Relaxed structures from a DFT study of these cases:
- RuO4 adsorbed on amorphous WO3 with 4.1 OH per nm² (a model of tungsten's native oxide)
- the reaction RuO4 → RuO4 (which only trades O with the surface, and is left with no bond to it) on amorphous WO3 with 4.1 OH per nm² (a model of tungsten's native oxide)
- the reaction O-H* + RuO4 → O* and (RuO4·H)* on amorphous WO3 with 4.1 OH per nm² (a model of tungsten's native oxide)
- the reaction O-H* + RuO4 → O-RuO3(OH)* on amorphous WO3 with 4.1 OH per nm² (a model of tungsten's native oxide)

They can include metastable forms and reference structures, such as a clean host or a free molecule. Learned potentials proposed many of the starting structures, and made any amorphous part.

A slab (H6O79RuW24), relaxed in r2SCAN+rVV10 with the first 41 atoms held:
110
Lattice="13 0 0 -6.5 11.2583 0 0 0 27.5" pbc="T T F"
O 9.265 6.312 6
O 4.03 7.802 6.834
O 5.082 1.396 6.901
O 6.802 7.093 6.996
W 8.525 6.497 7.505
O 9.619 2.319 7.848
W 5.19 7.299 7.954
O -4.59 11.031 8.09
O 8.461 4.839 8.161
O -3.351 7.589 8.39
W 5.209 1.922 8.495
O -0.436 8.037 8.542
O 4.078 3.421 8.591
O 6.772 2.964 8.651
O 0 2.267 8.779
O 4.562 5.848 8.786
O 1.914 5.646 9.039
W 8.707 3.062 9.056
O 5.324 8.605 9.173
O 6.236 0.538 9.312
O -2.498 9.728 9.434
O 3.776 1.086 9.534
O 7.17 6.813 9.628
W -1.751 8.041 9.59
W 3.144 4.679 9.686
W -3.952 10.958 9.659
O -5.116 9.355 10.006
O -2.032 6.262 10.066
O 8.383 1.628 10.191
O 9.856 3.882 10.182
O 2.038 3.284 10.321
W 0.402 2.379 10.408
O 1.269 0.734 10.642
O -0.513 4.042 10.75
W 6.707 8.163 10.662
W 7.045 0.512 11.014
O 11.819 1.503 11.228
O 2.555 7.682 11.188
O 1.342 10.29 11.179
O 3.686 5.254 11.292
O -0.996 8.367 11.286
O 5.68 9.838 11.302
W -1.93 4.937 11.442
O 5.266 7.308 11.642
O 5.389 0.156 11.757
O -3.489 10.381 11.782
O 9.236 5.724 12.014
O 7.748 7.881 12.195
W 5.128 11.236 12.22
O -1 6.108 12.425
W 3.571 7.044 12.381
O 7.258 1.67 12.514
O 3.251 1.676 12.583
O 3.47 10.983 12.715
O 0.58 2.714 12.816
O 10.642 3.728 12.765
W 3.883 0.145 12.947
W -0.702 8.18 13.169
O 1.019 8.787 13.309
W 8.765 6.806 13.353
O -2.704 7.696 13.361
O 2.322 6.071 13.514
O 3.591 8.472 13.567
O -1.378 9.683 13.726
O 6.138 11.185 13.661
O 4.633 5.847 14.082
O 7.256 5.898 14.052
O 5.302 0.947 14.223
W 6.804 1.902 14.329
O 8.673 2.875 14.397
O 6.115 3.5 14.357
O 2.577 3.573 14.391
W 2.379 9.797 14.403
O 7.939 0.047 14.451
W 0.73 3.205 14.483
O -3.725 10.942 14.519
O 11.061 1.827 14.623
O 9.695 5.437 14.59
W 10.202 3.709 14.678
O -0.776 4.227 14.698
H -0.707 6.18 14.678
O -0.498 7.133 14.729
O 8.241 8.223 14.841
W 3.049 5.288 15.101
O 3.966 10.52 15.316
W 6.07 5.508 15.437
O 0.511 1.743 15.468
W 11.785 0.499 15.641
W -4.657 9.825 15.61
O 1.829 9.034 15.84
O 1.324 4.654 15.979
O 4.416 4.65 16.142
O 6.701 10.47 16.113
O 7.067 1.82 16.232
O 2.793 6.745 16.161
H 2.223 7.56 16.179
O 6.036 6.993 16.252
O 10.325 3.565 16.527
H 0.753 5.279 16.461
H 7.465 1.049 16.648
O 7.126 4.551 16.623
H 7.212 3.575 16.666
O -0.891 9.221 16.728
O -2.603 7.033 16.77
H 10.68 2.813 17.041
O -3.754 9.64 17.038
O 11.375 1.092 17.195
O 0.038 6.729 17.506
Ru -1.292 7.785 17.504
O -1.677 8.126 19.1

A slab (H6O79RuW24), relaxed in r2SCAN+rVV10 with the first 41 atoms held:
110
Lattice="13 0 0 -6.5 11.2583 0 0 0 27.5" pbc="T T F"
O 9.265 6.312 6
O 4.03 7.802 6.834
O 5.082 1.396 6.901
O 6.802 7.093 6.996
W 8.525 6.497 7.505
O 9.619 2.319 7.848
W 5.19 7.299 7.954
O -4.59 11.031 8.09
O 8.461 4.839 8.161
O -3.351 7.589 8.39
W 5.209 1.922 8.495
O -0.436 8.037 8.542
O 4.078 3.421 8.591
O 6.772 2.964 8.651
O 0 2.267 8.779
O 4.562 5.848 8.786
O 1.914 5.646 9.039
W 8.707 3.062 9.056
O 5.324 8.605 9.173
O 6.236 0.538 9.312
O -2.498 9.728 9.434
O 3.776 1.086 9.534
O 7.17 6.813 9.628
W -1.751 8.041 9.59
W 3.144 4.679 9.686
W -3.952 10.958 9.659
O -5.116 9.355 10.006
O -2.032 6.262 10.066
O 8.383 1.628 10.191
O 9.856 3.882 10.182
O 2.038 3.284 10.321
W 0.402 2.379 10.408
O 1.269 0.734 10.642
O -0.513 4.042 10.75
W 6.707 8.163 10.662
W 7.045 0.512 11.014
O 11.819 1.503 11.228
O 2.555 7.682 11.188
O 1.342 10.29 11.179
O 3.686 5.254 11.292
O -0.996 8.367 11.286
O 5.698 9.832 11.316
W -1.934 4.932 11.45
O 5.274 7.299 11.644
O 5.375 0.176 11.741
O -3.502 10.399 11.777
O 9.239 5.732 12.032
O 7.749 7.88 12.202
W 5.138 11.235 12.226
O -1.009 6.108 12.437
W 3.575 7.042 12.373
O 7.235 1.676 12.506
O 3.25 1.694 12.623
O 3.488 10.961 12.711
O 10.631 3.732 12.77
W 3.882 0.15 12.945
O 0.652 2.825 12.857
W -0.72 8.157 13.17
W 8.742 6.803 13.37
O -2.711 7.683 13.428
O 0.994 8.671 13.386
O 2.388 5.982 13.465
O 3.567 8.435 13.592
O -1.385 9.69 13.652
O 6.141 11.211 13.675
O 4.673 5.849 14.129
O 7.262 5.869 14.069
O 5.306 0.918 14.23
W 6.803 1.882 14.331
O 8.629 2.889 14.341
O 7.947 0.022 14.41
O 6.091 3.471 14.405
W 0.729 3.257 14.537
W 2.391 9.772 14.467
O -3.721 10.923 14.52
O 10.966 1.772 14.646
O 9.699 5.446 14.634
O 2.625 3.51 14.704
W 10.162 3.699 14.696
O -0.885 4.09 14.763
O -0.577 7.13 14.814
O 8.21 8.217 14.85
H -1.365 6.577 14.952
W 3.11 5.292 15.108
O 3.978 10.469 15.336
O 0.449 1.785 15.491
W 6.114 5.466 15.502
H 0.508 5.769 15.47
O 1.136 5.024 15.589
W -4.661 9.82 15.616
W 11.765 0.499 15.654
O 1.8 9.086 15.904
O 6.711 10.487 16.121
O 7.115 1.776 16.226
O 4.463 4.675 16.212
O 2.869 6.759 16.186
O 6.121 6.95 16.317
O 10.186 3.496 16.542
H 7.516 0.992 16.615
O 7.206 4.501 16.641
H 2.088 7.189 16.574
O -0.914 9.525 16.624
H 7.312 3.525 16.664
O -2.322 7.148 17.002
O -3.756 9.629 17.043
H 10.574 2.762 17.058
O 11.345 1.074 17.213
O 0.353 7.301 17.642
Ru -1.106 8.16 17.585
O -1.486 8.639 19.147

A slab (H6O79RuW24), relaxed in r2SCAN+rVV10 with the first 41 atoms held:
110
Lattice="13 0 0 -6.5 11.2583 0 0 0 27.5" pbc="T T F"
O 9.265 6.312 6
O 4.03 7.802 6.834
O 5.082 1.396 6.901
O 6.802 7.093 6.996
W 8.525 6.497 7.505
O 9.619 2.319 7.848
W 5.19 7.299 7.954
O -4.59 11.031 8.09
O 8.461 4.839 8.161
O -3.351 7.589 8.39
W 5.209 1.922 8.495
O -0.436 8.037 8.542
O 4.078 3.421 8.591
O 6.772 2.964 8.651
O 0 2.267 8.779
O 4.562 5.848 8.786
O 1.914 5.646 9.039
W 8.707 3.062 9.056
O 5.324 8.605 9.173
O 6.236 0.538 9.312
O -2.498 9.728 9.434
O 3.776 1.086 9.534
O 7.17 6.813 9.628
W -1.751 8.041 9.59
W 3.144 4.679 9.686
W -3.952 10.958 9.659
O -5.116 9.355 10.006
O -2.032 6.262 10.066
O 8.383 1.628 10.191
O 9.856 3.882 10.182
O 2.038 3.284 10.321
W 0.402 2.379 10.408
O 1.269 0.734 10.642
O -0.513 4.042 10.75
W 6.707 8.163 10.662
W 7.045 0.512 11.014
O 11.819 1.503 11.228
O 2.555 7.682 11.188
O 1.342 10.29 11.179
O 3.686 5.254 11.292
O -0.996 8.367 11.286
O 5.69 9.833 11.314
W -1.932 4.934 11.451
O 5.274 7.297 11.643
O 5.375 0.182 11.74
O -3.5 10.401 11.778
O 9.241 5.739 12.03
O 7.749 7.886 12.201
W 5.13 11.235 12.224
O -1.006 6.108 12.438
W 3.576 7.037 12.37
O 7.249 1.662 12.515
O 3.25 1.697 12.618
O 3.479 10.961 12.72
O 0.643 2.822 12.849
O 10.627 3.735 12.77
W 3.883 0.154 12.945
W -0.713 8.163 13.17
W 8.748 6.808 13.368
O -2.705 7.685 13.427
O 1.002 8.685 13.368
O 2.382 5.998 13.474
O 3.578 8.443 13.582
O -1.382 9.695 13.651
O 6.135 11.21 13.669
O 4.671 5.833 14.109
O 7.262 5.874 14.058
O 5.307 0.923 14.227
W 6.806 1.887 14.333
O 7.942 0.007 14.432
O 8.633 2.885 14.351
O 6.093 3.475 14.392
W 0.729 3.254 14.53
W 2.405 9.773 14.452
O -3.724 10.929 14.518
O 10.965 1.775 14.648
O 9.693 5.449 14.63
O 2.615 3.505 14.684
W 10.164 3.706 14.699
O -0.885 4.094 14.763
O -0.559 7.146 14.811
O 8.216 8.22 14.85
H -1.348 6.601 14.972
W 3.108 5.297 15.112
O 3.974 10.471 15.337
O 0.446 1.781 15.487
W 6.109 5.472 15.483
H 0.517 5.763 15.524
O 1.143 5.013 15.599
W -4.664 9.825 15.613
W 11.766 0.506 15.656
O 1.82 9.026 15.878
O 6.704 10.485 16.114
O 7.103 1.779 16.228
O 4.458 4.669 16.201
O 2.903 6.759 16.184
O 6.104 6.959 16.293
H 2.261 7.503 16.282
O 10.187 3.508 16.544
H 7.464 0.983 16.63
O 7.197 4.513 16.632
O -0.926 9.561 16.642
H 7.301 3.539 16.668
O -2.37 7.186 16.941
O -3.765 9.645 17.045
H 10.571 2.78 17.07
O 11.346 1.072 17.216
Ru -1.188 8.198 17.595
O 0.255 7.333 17.723
O -1.646 8.677 19.137

A slab (H6O79RuW24), relaxed in r2SCAN+rVV10 with the first 41 atoms held:
110
Lattice="13 0 0 -6.5 11.2583 0 0 0 27.5" pbc="T T F"
O 9.265 6.312 6
O 4.03 7.802 6.834
O 5.082 1.396 6.901
O 6.802 7.093 6.996
W 8.525 6.497 7.505
O 9.619 2.319 7.848
W 5.19 7.299 7.954
O -4.59 11.031 8.09
O 8.461 4.839 8.161
O -3.351 7.589 8.39
W 5.209 1.922 8.495
O -0.436 8.037 8.542
O 4.078 3.421 8.591
O 6.772 2.964 8.651
O 0 2.267 8.779
O 4.562 5.848 8.786
O 1.914 5.646 9.039
W 8.707 3.062 9.056
O 5.324 8.605 9.173
O 6.236 0.538 9.312
O -2.498 9.728 9.434
O 3.776 1.086 9.534
O 7.17 6.813 9.628
W -1.751 8.041 9.59
W 3.144 4.679 9.686
W -3.952 10.958 9.659
O -5.116 9.355 10.006
O -2.032 6.262 10.066
O 8.383 1.628 10.191
O 9.856 3.882 10.182
O 2.038 3.284 10.321
W 0.402 2.379 10.408
O 1.269 0.734 10.642
O -0.513 4.042 10.75
W 6.707 8.163 10.662
W 7.045 0.512 11.014
O 11.819 1.503 11.228
O 2.555 7.682 11.188
O 1.342 10.29 11.179
O 3.686 5.254 11.292
O -0.996 8.367 11.286
O 5.69 9.832 11.32
W -1.933 4.934 11.454
O 5.279 7.293 11.643
O 5.374 0.182 11.734
O -3.498 10.404 11.76
O 9.241 5.733 12.035
O 7.75 7.883 12.199
W 5.132 11.236 12.229
O -1.005 6.108 12.442
W 3.58 7.04 12.366
O 7.249 1.66 12.516
O 3.246 1.7 12.619
O 3.48 10.961 12.726
O 10.628 3.738 12.78
W 3.878 0.155 12.935
O 0.635 2.838 12.867
W -0.718 8.162 13.177
W 8.738 6.802 13.372
O -2.712 7.676 13.439
O 0.997 8.678 13.371
O 2.384 6.003 13.463
O 3.579 8.446 13.58
O -1.391 9.694 13.646
O 6.135 11.212 13.674
O 4.657 5.838 14.114
O 7.248 5.861 14.052
O 5.309 0.91 14.214
W 6.799 1.884 14.331
O 8.62 2.877 14.346
O 7.947 0.004 14.444
O 6.073 3.466 14.389
W 0.718 3.263 14.546
W 2.414 9.773 14.457
O -3.745 10.903 14.474
O 10.953 1.762 14.664
O 2.601 3.507 14.72
W 10.15 3.699 14.707
O 9.677 5.444 14.65
O -0.913 4.068 14.796
O -0.572 7.171 14.838
O 8.197 8.199 14.851
W 3.091 5.31 15.109
H -1.393 6.71 15.071
H 0.479 5.839 15.329
O 3.981 10.46 15.344
O 0.441 1.783 15.504
O 1.1 5.085 15.48
W 6.1 5.464 15.484
W -4.655 9.811 15.604
W 11.774 0.503 15.668
O 1.82 9.006 15.875
O 6.723 10.489 16.129
O 7.081 1.783 16.233
O 4.451 4.663 16.197
O 2.891 6.747 16.213
H 2.297 7.544 16.24
O 6.099 6.951 16.294
H 7.528 1.029 16.632
O 3.667 1.406 16.568
O 10.148 3.487 16.552
O 7.184 4.502 16.633
H 7.278 3.525 16.672
O -3.711 9.626 17
H 10.555 2.772 17.077
O 11.346 1.063 17.228
O 2.225 3.455 17.705
Ru 3.335 2.216 18.005
O 4.756 2.844 18.646
O 2.66 1.132 19.097

A slab (H6O79RuW24), relaxed in r2SCAN+rVV10 with the first 41 atoms held:
110
Lattice="13 0 0 -6.5 11.2583 0 0 0 27.5" pbc="T T F"
O 9.265 6.312 6
O 4.03 7.802 6.834
O 5.082 1.396 6.901
O 6.802 7.093 6.996
W 8.525 6.497 7.505
O 9.619 2.319 7.848
W 5.19 7.299 7.954
O -4.59 11.031 8.09
O 8.461 4.839 8.161
O -3.351 7.589 8.39
W 5.209 1.922 8.495
O -0.436 8.037 8.542
O 4.078 3.421 8.591
O 6.772 2.964 8.651
O 0 2.267 8.779
O 4.562 5.848 8.786
O 1.914 5.646 9.039
W 8.707 3.062 9.056
O 5.324 8.605 9.173
O 6.236 0.538 9.312
O -2.498 9.728 9.434
O 3.776 1.086 9.534
O 7.17 6.813 9.628
W -1.751 8.041 9.59
W 3.144 4.679 9.686
W -3.952 10.958 9.659
O -5.116 9.355 10.006
O -2.032 6.262 10.066
O 8.383 1.628 10.191
O 9.856 3.882 10.182
O 2.038 3.284 10.321
W 0.402 2.379 10.408
O 1.269 0.734 10.642
O -0.513 4.042 10.75
W 6.707 8.163 10.662
W 7.045 0.512 11.014
O 11.819 1.503 11.228
O 2.555 7.682 11.188
O 1.342 10.29 11.179
O 3.686 5.254 11.292
O -0.996 8.367 11.286
O 5.689 9.832 11.32
W -1.933 4.934 11.454
O 5.28 7.292 11.643
O 5.374 0.182 11.734
O -3.499 10.403 11.761
O 9.24 5.732 12.036
O 7.75 7.882 12.2
W 5.132 11.236 12.229
O -1.005 6.108 12.442
W 3.58 7.04 12.366
O 7.247 1.659 12.516
O 3.247 1.7 12.619
O 3.481 10.962 12.726
O 10.628 3.738 12.779
W 3.878 0.154 12.935
O 0.633 2.838 12.861
W -0.718 8.161 13.177
W 8.737 6.8 13.373
O -2.713 7.674 13.44
O 0.996 8.677 13.371
O 2.389 6.004 13.461
O 3.58 8.447 13.58
O -1.392 9.693 13.646
O 6.135 11.211 13.674
O 4.659 5.836 14.118
O 7.248 5.861 14.055
O 5.308 0.908 14.217
W 6.799 1.882 14.333
O 8.621 2.875 14.343
O 7.948 0.002 14.444
O 6.074 3.463 14.392
W 0.718 3.264 14.54
W 2.417 9.772 14.458
O -3.745 10.903 14.474
O 10.955 1.76 14.663
O 2.602 3.507 14.714
W 10.149 3.698 14.706
O 9.677 5.443 14.651
O -0.914 4.064 14.796
O -0.571 7.169 14.838
O 8.196 8.197 14.851
W 3.094 5.307 15.111
H -1.392 6.71 15.073
H 0.479 5.848 15.304
O 3.982 10.46 15.346
O 0.445 1.782 15.5
O 1.098 5.092 15.46
W 6.101 5.459 15.489
W -4.654 9.809 15.603
W 11.777 0.503 15.668
O 1.822 9.004 15.874
O 6.725 10.489 16.129
O 7.089 1.782 16.233
O 4.45 4.659 16.203
O 2.89 6.743 16.215
H 2.294 7.538 16.241
O 6.1 6.945 16.302
H 7.536 1.027 16.63
O 3.636 1.445 16.563
O 10.146 3.485 16.552
O 7.189 4.497 16.634
H 7.291 3.521 16.665
O -3.707 9.625 16.998
H 10.557 2.771 17.076
O 11.352 1.066 17.227
O 2.106 3.463 17.637
Ru 3.073 2.123 17.995
O 2.149 0.983 18.812
O 4.374 2.592 18.949

A slab (H6O79RuW24), relaxed in r2SCAN+rVV10 with the first 41 atoms held:
110
Lattice="13 0 0 -6.5 11.2583 0 0 0 27.5" pbc="T T F"
O 9.265 6.312 6
O 4.03 7.802 6.834
O 5.082 1.396 6.901
O 6.802 7.093 6.996
W 8.525 6.497 7.505
O 9.619 2.319 7.848
W 5.19 7.299 7.954
O -4.59 11.031 8.09
O 8.461 4.839 8.161
O -3.351 7.589 8.39
W 5.209 1.922 8.495
O -0.436 8.037 8.542
O 4.078 3.421 8.591
O 6.772 2.964 8.651
O 0 2.267 8.779
O 4.562 5.848 8.786
O 1.914 5.646 9.039
W 8.707 3.062 9.056
O 5.324 8.605 9.173
O 6.236 0.538 9.312
O -2.498 9.728 9.434
O 3.776 1.086 9.534
O 7.17 6.813 9.628
W -1.751 8.041 9.59
W 3.144 4.679 9.686
W -3.952 10.958 9.659
O -5.116 9.355 10.006
O -2.032 6.262 10.066
O 8.383 1.628 10.191
O 9.856 3.882 10.182
O 2.038 3.284 10.321
W 0.402 2.379 10.408
O 1.269 0.734 10.642
O -0.513 4.042 10.75
W 6.707 8.163 10.662
W 7.045 0.512 11.014
O 11.819 1.503 11.228
O 2.555 7.682 11.188
O 1.342 10.29 11.179
O 3.686 5.254 11.292
O -0.996 8.367 11.286
O 5.686 9.834 11.317
W -1.93 4.937 11.453
O 5.277 7.294 11.642
O 5.37 0.198 11.735
O -3.503 10.409 11.777
O 9.245 5.736 12.031
O 7.753 7.884 12.195
W 5.128 11.236 12.226
O -1.001 6.11 12.444
W 3.579 7.036 12.366
O 7.261 1.647 12.523
O 3.247 1.703 12.632
O 3.476 10.96 12.729
O 0.643 2.829 12.85
O 10.631 3.738 12.774
W 3.882 0.158 12.946
W -0.71 8.161 13.176
W 8.745 6.807 13.367
O -2.707 7.682 13.439
O 1.004 8.682 13.365
O 2.379 6.002 13.471
O 3.585 8.445 13.575
O -1.384 9.701 13.617
O 6.134 11.209 13.669
O 7.257 5.869 14.047
O 4.664 5.837 14.102
O 5.311 0.923 14.231
W 6.806 1.892 14.337
O 8.633 2.886 14.338
O 6.087 3.477 14.369
W 2.421 9.775 14.449
W 0.726 3.256 14.531
O -3.71 10.919 14.523
O 1.445 11.254 14.453
O 9.688 5.452 14.647
O 10.96 1.765 14.658
O 2.608 3.501 14.71
W 10.16 3.706 14.701
O -0.896 4.079 14.773
O -0.57 7.188 14.846
O 8.197 8.213 14.835
W 3.104 5.302 15.107
H -1.384 6.71 15.067
O 3.98 10.46 15.343
H 0.498 5.794 15.435
O 0.443 1.781 15.489
O 1.123 5.042 15.548
W 6.106 5.47 15.475
W -4.652 9.81 15.613
W 11.775 0.504 15.664
O 1.825 8.987 15.86
O 6.722 10.49 16.121
O 7.108 1.821 16.225
O 4.459 4.665 16.191
O 2.901 6.741 16.209
H 2.299 7.531 16.232
O 6.103 6.957 16.286
O -0.943 9.994 16.335
O 10.169 3.496 16.546
H 7.291 3.531 16.643
O 7.196 4.511 16.619
H 7.535 1.093 16.704
O -3.742 9.584 17.028
H 10.553 2.767 17.071
O 11.351 1.067 17.223
Ru -0.225 9.847 17.846
O 1.122 10.877 17.932
O 0.215 8.252 18.141
O -1.331 10.322 19.014

A slab (H6O75W24), relaxed in r2SCAN+rVV10 with the first 41 atoms held:
105
Lattice="13 0 0 -6.5 11.2583 0 0 0 27.5" pbc="T T F"
O 9.265 6.312 6
O 4.03 7.802 6.834
O 5.082 1.396 6.901
O 6.802 7.093 6.996
W 8.525 6.497 7.505
O 9.619 2.319 7.848
W 5.19 7.299 7.954
O -4.59 11.031 8.09
O 8.461 4.839 8.161
O -3.351 7.589 8.39
W 5.209 1.922 8.495
O -0.436 8.037 8.542
O 4.078 3.421 8.591
O 6.772 2.964 8.651
O 0 2.267 8.779
O 4.562 5.848 8.786
O 1.914 5.646 9.039
W 8.707 3.062 9.056
O 5.324 8.605 9.173
O 6.236 0.538 9.312
O -2.498 9.728 9.434
O 3.776 1.086 9.534
O 7.17 6.813 9.628
W -1.751 8.041 9.59
W 3.144 4.679 9.686
W -3.952 10.958 9.659
O -5.116 9.355 10.006
O -2.032 6.262 10.066
O 8.383 1.628 10.191
O 9.856 3.882 10.182
O 2.038 3.284 10.321
W 0.402 2.379 10.408
O 1.269 0.734 10.642
O -0.513 4.042 10.75
W 6.707 8.163 10.662
W 7.045 0.512 11.014
O 11.819 1.503 11.228
O 2.555 7.682 11.188
O 1.342 10.29 11.179
O 3.686 5.254 11.292
O -0.996 8.367 11.286
O 5.679 9.837 11.299
W -1.929 4.939 11.443
O 5.265 7.308 11.642
O 5.391 0.156 11.758
O -3.489 10.383 11.778
O 9.237 5.715 12.022
O 7.745 7.873 12.194
W 5.127 11.235 12.217
O -0.999 6.107 12.428
W 3.572 7.045 12.38
O 7.255 1.678 12.512
O 3.256 1.676 12.587
O 3.468 10.98 12.712
O 0.586 2.706 12.807
O 10.647 3.727 12.768
W 3.883 0.142 12.947
W -0.704 8.183 13.176
O -2.706 7.698 13.346
O 1.018 8.795 13.307
W 8.765 6.805 13.357
O 2.316 6.071 13.513
O 3.588 8.471 13.567
O -1.381 9.689 13.728
O 6.137 11.18 13.657
O 4.623 5.856 14.088
O 7.258 5.887 14.056
O 5.304 0.949 14.225
W 6.801 1.91 14.324
O 7.946 0.059 14.446
O 8.669 2.892 14.386
O 6.102 3.504 14.36
O 2.577 3.575 14.396
W 2.377 9.804 14.396
W 0.732 3.191 14.476
O -3.727 10.938 14.512
O 11.058 1.82 14.626
O 9.712 5.449 14.611
W 10.203 3.711 14.677
O -0.772 4.212 14.699
H -0.76 6.214 14.708
O -0.506 7.154 14.738
O 8.245 8.206 14.837
W 3.038 5.296 15.099
O 3.968 10.513 15.313
W 6.066 5.511 15.439
O 0.516 1.729 15.46
W 11.789 0.49 15.639
W -4.65 9.813 15.605
O 1.819 9.042 15.832
O 1.314 4.627 15.987
O 4.404 4.67 16.148
H 2.212 7.592 16.135
O 6.708 10.463 16.112
O 7.077 1.832 16.227
O 2.738 6.742 16.165
O 6.041 6.999 16.249
H 0.704 5.24 16.415
O 10.322 3.548 16.524
H 7.518 1.083 16.639
O 7.114 4.551 16.629
H 7.201 3.574 16.665
H 10.679 2.793 17.034
O -3.736 9.624 17.019
O 11.38 1.084 17.194

A slab (H6O79RuW24), relaxed in r2SCAN+rVV10 with the first 41 atoms held:
110
Lattice="13 0 0 -6.5 11.2583 0 0 0 27.5" pbc="T T F"
O 9.265 6.312 6
O 4.03 7.802 6.834
O 5.083 1.396 6.901
O 6.802 7.093 6.995
W 8.525 6.497 7.505
O 9.619 2.319 7.848
W 5.19 7.299 7.954
O -4.59 11.031 8.09
O 8.461 4.839 8.161
O -3.351 7.589 8.39
W 5.209 1.922 8.495
O -0.436 8.037 8.541
O 4.078 3.421 8.591
O 6.772 2.964 8.651
O 0 2.267 8.779
O 4.562 5.848 8.786
O 1.914 5.646 9.039
W 8.707 3.062 9.056
O 5.324 8.605 9.173
O 6.236 0.538 9.312
O -2.498 9.727 9.434
O 3.776 1.086 9.534
O 7.17 6.813 9.628
W -1.751 8.041 9.59
W 3.143 4.679 9.686
W -3.952 10.958 9.659
O -5.116 9.355 10.006
O -2.032 6.262 10.066
O 8.383 1.628 10.191
O 9.856 3.882 10.182
O 2.038 3.284 10.321
W 0.402 2.379 10.407
O 1.269 0.734 10.642
W 6.707 8.163 10.662
O -0.513 4.042 10.75
W 7.045 0.512 11.014
O 11.819 1.503 11.228
O 2.555 7.682 11.188
O 1.342 10.29 11.179
O 3.686 5.254 11.291
O -0.996 8.367 11.286
O 5.694 9.844 11.349
W -1.944 4.909 11.48
O 5.26 7.302 11.638
O 5.369 0.187 11.731
O -3.504 10.417 11.78
O 9.215 5.737 12
O 7.726 7.873 12.196
W 5.106 11.249 12.22
W 3.576 7.033 12.365
O 7.236 1.664 12.508
O -1.016 6.116 12.46
O 3.243 1.712 12.641
O 3.457 10.982 12.691
O 10.633 3.746 12.767
W 3.887 0.168 12.946
O 0.597 2.821 12.906
W -0.779 8.128 13.167
W 8.738 6.762 13.37
O -2.722 7.688 13.398
O 0.986 8.66 13.376
O 2.343 6.007 13.465
O 3.576 8.452 13.577
O -1.392 9.689 13.629
O 12.565 0.009 13.725
O 7.195 5.876 14.008
O 4.613 5.838 14.088
O 5.321 0.913 14.219
W 6.802 1.924 14.327
O 8.597 2.879 14.333
O 6.037 3.485 14.37
W 2.29 9.701 14.398
O 1.449 11.255 14.422
O -3.713 10.911 14.517
W 0.666 3.25 14.583
O 9.627 5.496 14.631
O 10.879 1.737 14.803
O 2.552 3.503 14.761
O -0.973 4.041 14.842
O 8.22 8.186 14.838
W 10.09 3.722 14.856
O -0.589 7.2 14.856
W 3.046 5.31 15.099
H -1.393 6.781 15.197
O 3.98 10.415 15.344
H 0.431 5.822 15.385
O 0.39 1.767 15.529
O 1.054 5.07 15.535
W 6.061 5.495 15.452
W 11.741 0.404 15.596
W -4.632 9.784 15.606
O 1.788 9.036 15.895
O 6.718 10.438 16.079
O 7.072 1.801 16.223
O 4.418 4.699 16.181
O 2.848 6.752 16.207
O 6.059 6.991 16.247
H 2.239 7.531 16.237
H 7.551 1.068 16.623
O 9.993 3.586 16.574
O 7.158 4.55 16.605
H 7.278 3.578 16.651
O -3.728 9.577 17.027
O -1.625 5.925 17.242
O 11.443 0.905 17.332
H 11.595 1.799 17.705
O -0.756 3.412 18.14
Ru -1.557 4.858 18.544
O 9.927 4.577 19.198
O -0.635 5.6 19.735

A slab (H6O79RuW24), relaxed in r2SCAN+rVV10 with the first 41 atoms held:
110
Lattice="13 0 0 -6.5 11.2583 0 0 0 27.5" pbc="T T F"
O 9.265 6.312 6
O 4.03 7.802 6.834
O 5.083 1.396 6.901
O 6.802 7.093 6.995
W 8.525 6.497 7.505
O 9.619 2.319 7.848
W 5.19 7.299 7.954
O -4.59 11.031 8.09
O 8.461 4.839 8.161
O -3.351 7.589 8.39
W 5.209 1.922 8.495
O -0.436 8.037 8.541
O 4.078 3.421 8.591
O 6.772 2.964 8.651
O 0 2.267 8.779
O 4.562 5.848 8.786
O 1.914 5.646 9.039
W 8.707 3.062 9.056
O 5.324 8.605 9.173
O 6.236 0.538 9.312
O -2.498 9.727 9.434
O 3.776 1.086 9.534
O 7.17 6.813 9.628
W -1.751 8.041 9.59
W 3.143 4.679 9.686
W -3.952 10.958 9.659
O -5.116 9.355 10.006
O -2.032 6.262 10.066
O 8.383 1.628 10.191
O 9.856 3.882 10.182
O 2.038 3.284 10.321
W 0.402 2.379 10.407
O 1.269 0.734 10.642
W 6.707 8.163 10.662
O -0.513 4.042 10.75
W 7.045 0.512 11.014
O 11.819 1.503 11.228
O 2.555 7.682 11.188
O 1.342 10.29 11.179
O 3.686 5.254 11.291
O -0.996 8.367 11.286
O 5.686 9.833 11.328
W -1.933 4.933 11.461
O 5.267 7.295 11.64
O 5.372 0.189 11.738
O -3.503 10.4 11.772
O 9.235 5.744 11.995
O 7.739 7.873 12.193
W 5.118 11.238 12.224
O -1.001 6.112 12.445
W 3.578 7.035 12.365
O 7.248 1.657 12.523
O 3.238 1.696 12.629
O 3.466 10.966 12.721
O 10.619 3.758 12.78
W 3.877 0.152 12.942
O 0.628 2.839 12.881
W -0.724 8.156 13.173
W 8.754 6.781 13.361
O -2.709 7.684 13.416
O 1.001 8.679 13.365
O 2.372 5.998 13.473
O 3.576 8.442 13.581
O -1.384 9.695 13.643
O 6.111 11.235 13.68
O 7.233 5.864 14.024
O 4.65 5.837 14.101
O 5.297 0.913 14.232
W 6.792 1.883 14.336
O 8.621 2.847 14.387
O 6.072 3.468 14.382
W 2.382 9.756 14.441
O 1.434 11.255 14.446
O -3.723 10.91 14.509
W 0.71 3.255 14.562
O 9.662 5.448 14.589
O 10.933 1.77 14.709
O 2.591 3.5 14.749
W 10.144 3.682 14.753
O -0.921 4.065 14.822
O -0.565 7.182 14.836
O 8.205 8.192 14.83
W 3.087 5.309 15.11
H -1.379 6.728 15.104
O 3.969 10.452 15.339
H 0.48 5.816 15.389
O 0.426 1.775 15.511
O 1.098 5.063 15.545
W 6.097 5.476 15.458
W -4.653 9.791 15.6
W 11.762 0.472 15.66
O 1.81 9.004 15.875
O 6.714 10.46 16.1
O 7.07 1.785 16.239
O 4.45 4.682 16.191
O 2.887 6.749 16.215
H 2.291 7.545 16.221
O 6.111 6.96 16.276
H 7.552 1.052 16.634
H 7.269 3.53 16.634
O 10.094 3.647 16.561
O 7.189 4.509 16.607
O -2.103 5.996 17.039
O -3.738 9.576 17.013
O 11.388 0.996 17.255
H 11.498 2.526 17.822
Ru -2.299 4.81 18.218
O -1.222 3.316 18.371
O 9.111 4.69 18.715
O -1.486 5.459 19.538
